Relaxed point defects in CaGa2O4 (P21/m)

Each is one defect in a periodic cell, named by the atoms that it adds and removes. Nearby atoms may have rearranged, and its site needn't be the most stable one. Unless it was free, the lattice is the bulk crystal's, which may come from another functional.

One interstitial H atom (Ca12Ga24HO48, charge +1), loosely relaxed in r2SCAN:
85
Lattice="6.7345 -5.8634 -5.5194 6.7345 5.8634 -5.5194 1.7768 0 11.0388" pbc="T T T"
Ca 11.09 1.465 -8.301
O 10.137 -2.972 -6.577
O 10.116 -0.033 -6.639
O 10.116 2.966 -6.64
Ga 9.263 1.467 -5.68
Ga 11.817 0.012 -5.524
Ga 6.734 2.932 -5.52
Ga 9.293 -1.459 -5.345
O 5.827 -4.398 -4.556
O 5.827 1.465 -4.559
O 10.908 1.468 -4.552
O 5.907 -1.462 -4.463
O 11.004 -1.477 -4.472
O 5.906 4.396 -4.464
O 8.446 -2.984 -4.416
O 8.436 0.015 -4.389
O 13.514 0.019 -4.402
O 8.435 2.919 -4.387
Ca 4.368 1.466 -2.803
Ca 9.442 1.467 -2.774
Ca 7.456 -1.453 -2.75
Ca 12.541 -1.442 -2.737
Ca 7.456 4.385 -2.75
O 5.906 -4.396 -1.066
O 8.45 -2.909 -1.129
O 3.4 0.043 -1.055
O 8.451 -0.022 -1.121
O 13.532 -0.021 -1.128
O 10.982 1.465 -1.062
O 8.451 2.951 -1.12
O 5.997 -1.484 -0.993
O 11.065 -1.467 -0.975
O 5.881 1.465 -1.033
O 5.997 4.42 -0.993
Ga 2.411 1.469 -0.205
Ga 7.611 1.463 -0.156
Ga 12.677 1.465 -0.163
Ga 7.595 -4.397 -0.148
Ga 5.117 -0.053 -0.052
Ga 5.12 2.986 -0.055
Ga 5.08 -2.939 -0.005
Ga 10.167 -2.933 -0.019
Ga 10.163 -0.002 -0.003
Ga 15.211 -0.008 -0.017
Ga 10.164 2.931 0.001
Ga 2.558 -1.47 0.175
Ga 7.649 -1.473 0.161
Ga 12.712 -1.47 0.161
Ga 7.65 4.402 0.161
O 9.262 -4.398 0.946
O 9.259 1.464 0.967
O 6.777 -2.951 1.119
O 4.268 -1.451 1.05
O 9.341 -1.47 1.058
O 6.769 0.02 1.124
O 11.86 0.014 1.126
O 1.71 0.055 1.101
O 6.77 2.91 1.122
O 9.341 4.4 1.06
O 4.328 1.467 1.165
H 4.917 1.466 1.939
Ca 7.767 -4.397 2.723
Ca 7.842 1.465 2.747
Ca 5.806 -1.492 2.785
Ca 10.882 -1.474 2.775
Ca 2.543 1.466 2.784
O 9.283 -4.397 4.417
O 6.8 -2.912 4.393
O 1.717 -0.024 4.393
O 6.816 -0.02 4.382
O 4.253 1.465 4.397
O 6.818 2.951 4.38
O 4.331 -1.466 4.548
O 9.349 1.466 4.465
O 9.429 -1.475 4.557
O 9.428 4.408 4.557
Ga 5.953 1.467 5.33
Ga 8.48 -2.923 5.505
Ga 3.433 0.001 5.504
Ga 8.511 0.001 5.518
Ga 5.978 -1.462 5.683
O 5.126 -2.947 6.648
O 5.127 0.031 6.635
O 5.124 2.902 6.634
Ca 4.148 -1.457 8.295

One interstitial H atom (Ca12Ga24HO48, charge -1), relaxed in r2SCAN:
85
Lattice="6.7345 -5.8634 -5.5194 6.7345 5.8634 -5.5194 1.7768 0 11.0388" pbc="T T T"
Ca 11.115 1.475 -8.293
O 10.103 -2.873 -6.709
O 10.114 2.945 -6.652
O 10.122 -0.004 -6.648
Ga 9.25 1.47 -5.694
Ga 6.74 -2.931 -5.509
Ga 6.748 -0.001 -5.48
Ga 11.823 0.01 -5.517
Ga 9.3 -1.477 -5.366
O 10.908 1.472 -4.558
O 5.835 -4.405 -4.546
O 11.002 -1.472 -4.481
O 5.828 1.482 -4.533
O 5.92 4.411 -4.456
O 8.466 -2.969 -4.404
O 5.933 -1.492 -4.411
O 8.45 0.017 -4.392
O 13.497 0.01 -4.389
O 8.44 2.92 -4.399
Ca 4.342 1.473 -2.793
Ca 9.451 1.48 -2.789
Ca 7.481 4.436 -2.752
Ca 7.516 -1.523 -2.749
Ca 12.534 -1.512 -2.741
O 3.363 -0.035 -1.175
O 8.507 -0.021 -1.181
O 5.916 -4.398 -1.061
O 8.493 -2.917 -1.102
O 13.538 -0.023 -1.124
O 5.936 1.478 -1.138
O 10.997 1.477 -1.065
O 8.479 2.964 -1.147
O 5.984 -1.488 -1.027
O 5.992 4.424 -1.004
O 11.074 -1.467 -0.95
Ga 7.622 -4.395 -0.173
Ga 2.51 1.48 -0.215
Ga 7.62 1.456 -0.205
Ga 12.689 1.469 -0.156
Ga 5.1 0.004 -0.067
Ga 5.094 2.945 -0.077
Ga 5.09 -2.924 -0.002
Ga 10.163 0.009 -0.013
Ga 10.162 2.934 0.005
Ga 10.157 -2.919 0.091
Ga 2.559 -1.454 0.149
Ga 7.646 -1.491 0.12
Ga 12.721 -1.461 0.178
Ga 7.639 4.405 0.151
O 4.155 1.489 0.787
O 9.205 -4.396 1.05
O 4.262 -1.444 1.023
O 6.828 0.003 0.986
O 9.244 1.467 0.953
O 6.764 -2.936 1.11
O 9.33 -1.444 1.072
O 1.722 0.028 1.115
O 11.867 0.04 1.127
O 6.775 2.92 1.067
O 9.321 4.384 1.087
Ca 3.027 1.383 2.727
Ca 7.633 1.418 2.716
Ca 7.706 -4.362 2.751
Ca 10.875 -1.415 2.784
Ca 5.762 -1.291 2.783
H 5.384 0.888 2.754
O 9.315 -4.396 4.444
O 6.808 -2.899 4.421
O 1.753 -0.019 4.421
O 6.809 2.955 4.417
O 6.863 -0.064 4.504
O 9.318 1.463 4.457
O 9.413 4.398 4.549
O 9.424 -1.465 4.566
O 4.331 -1.449 4.596
O 4.207 1.498 4.66
Ga 5.964 1.451 5.343
Ga 8.51 2.931 5.518
Ga 3.42 0.004 5.609
Ga 6.004 -1.473 5.71
O 5.131 -2.961 6.661
O 5.133 -0.005 6.698
O 5.135 2.957 6.702
Ca 4.144 -1.495 8.302
Ga 1.78 0.002 11.033
